Relaxed crystal structures

Mg3ZnS4 (Pm-3m), relaxed in r2SCAN:
{"group": "Pm-3m", "cell": {"a": 5.17}, "sites": [["Zn", "1a", 0, 0, 0], ["Mg", "3c", 0, 0.5, 0.5], ["S", "1b", 0.5, 0.5, 0.5], ["S", "3d", 0.5, 0, 0]]}
